Relaxed structures: GaAs/Al0.25Ga0.75As0.4375P0.5625 on GaAs(001)

Each layer is strained to the substrate's lattice, and an alloy is one quasirandom cell.

Bulk Al0.25Ga0.75As0.4375P0.5625, strained in its (001) plane (4 Al, 7 As, 12 Ga and 9 P atoms), relaxed in r2SCAN+rVV10:
32
Lattice="7.9917 0 0 0 7.9917 0 0 0 10.8507" pbc="T T T"
Ga 0.049 4.005 0.644
Ga 0.002 7.983 0.597
Ga 3.997 -0.001 0.676
Ga 3.946 3.997 0.72
P 1.976 4.001 2.047
As 6.013 4.001 2.047
As 1.975 7.986 2.048
As 6.018 7.986 2.047
Al 1.948 2.047 3.397
Al 6.045 1.998 3.446
Ga 1.989 5.944 3.422
Ga 6.001 5.993 3.468
P 0.016 2.012 4.774
As 3.981 2.012 4.772
P 0.013 5.981 4.766
P 3.982 5.978 4.77
Ga 0.003 4.005 6.107
Ga 3.943 7.943 6.115
Ga 0.05 7.984 6.064
Al 3.992 4.04 6.16
P 1.976 4.007 7.449
P 6.016 4.006 7.445
P 1.975 7.982 7.453
As 6.013 7.982 7.45
Al 1.948 2.002 8.756
Ga 6.044 2.051 8.803
Ga 6.051 5.941 8.815
Ga 1.943 5.992 8.772
P 0.015 2.012 10.148
As 3.982 2.013 10.14
As 3.984 5.98 10.145
P 0.015 5.98 10.151

A superlattice of the two layers (6 Al, 35 As, 42 Ga and 13 P atoms), relaxed in r2SCAN:
96
Lattice="7.9917 0 0 0 7.9917 0 0 0 33.2293" pbc="T T T"
Ga 0 4.003 0.706
Ga 3.996 4.04 0.724
Ga 3.986 7.949 0.709
Ga 0.009 7.986 0.694
As 1.993 4.007 2.125
As 5.998 4.006 2.123
As 1.994 7.982 2.123
As 5.997 7.982 2.106
Ga 1.999 1.998 3.522
Ga 5.992 1.995 3.517
Ga 1.99 5.994 3.541
Ga 6.001 5.998 3.534
As 3.997 1.997 4.935
As 7.99 1.997 4.934
As 3.997 5.995 4.94
As 7.99 5.995 4.954
Ga 3.996 3.995 6.35
Ga -0.001 0.004 6.355
Ga 3.996 0.001 6.351
Ga 7.99 3.992 6.353
As 1.998 0.002 7.765
As 5.993 0.002 7.765
As 1.998 3.994 7.765
As 5.993 3.994 7.765
Ga 1.998 1.997 9.178
Ga 5.993 1.998 9.177
Ga 1.998 5.995 9.177
Ga 5.993 5.994 9.175
As 3.997 1.997 10.589
As 7.99 1.997 10.59
As 3.997 5.995 10.589
As 7.99 5.995 10.59
Ga 3.999 0.001 12.004
Ga 7.988 0 12.006
Ga 0 3.995 12.001
Ga 3.996 3.995 11.998
As 1.999 0.002 13.411
As 5.992 0.001 13.429
As 2 3.994 13.41
As 5.992 3.994 13.411
Ga 2 1.998 14.826
Ga 5.992 2.008 14.839
Ga 2.004 5.993 14.818
Ga 5.988 5.983 14.831
As 0.007 2.006 16.246
As 3.989 2.006 16.249
As 0.008 5.984 16.222
As 3.989 5.985 16.244
Ga 0.004 7.976 17.627
Ga 3.993 7.988 17.646
Ga 0.043 4.009 17.662
Ga 3.953 3.999 17.679
P 1.992 4.003 19.031
As 6 4.002 19.045
As 1.991 7.983 19.047
As 6.002 7.984 19.046
Al 1.959 2.049 20.386
Al 6.035 1.998 20.439
Ga 1.999 5.941 20.419
Ga 5.992 5.992 20.466
P 0.018 2.013 21.752
As 3.981 2.014 21.771
P 0.014 5.979 21.751
P 3.982 5.976 21.775
Ga 0.05 7.985 23.047
Ga 0.003 4.002 23.089
Ga 3.942 7.944 23.109
Al 3.992 4.038 23.157
P 1.973 4.005 24.437
P 6.019 4.004 24.433
P 1.972 7.983 24.44
As 6.016 7.984 24.439
Al 1.947 2.002 25.744
Ga 6.046 2.051 25.793
Ga 6.052 5.941 25.8
Ga 1.942 5.991 25.755
P 0.017 2.012 27.135
As 3.98 2.015 27.126
P 0.016 5.98 27.135
As 3.982 5.978 27.13
Ga 0.003 7.982 28.431
Ga 3.996 -0.001 28.508
Ga 0.051 4.006 28.48
Ga 3.941 3.997 28.56
P 1.972 4.002 29.893
As 6.016 4.002 29.876
As 1.975 7.987 29.88
As 6.019 7.986 29.877
Al 1.939 2.04 31.233
Al 6.053 2.002 31.267
Ga 1.985 5.953 31.263
Ga 6.006 5.991 31.295
P 0.009 2.006 32.614
As 3.988 2.006 32.581
P 0.007 5.987 32.608
P 3.989 5.987 32.587
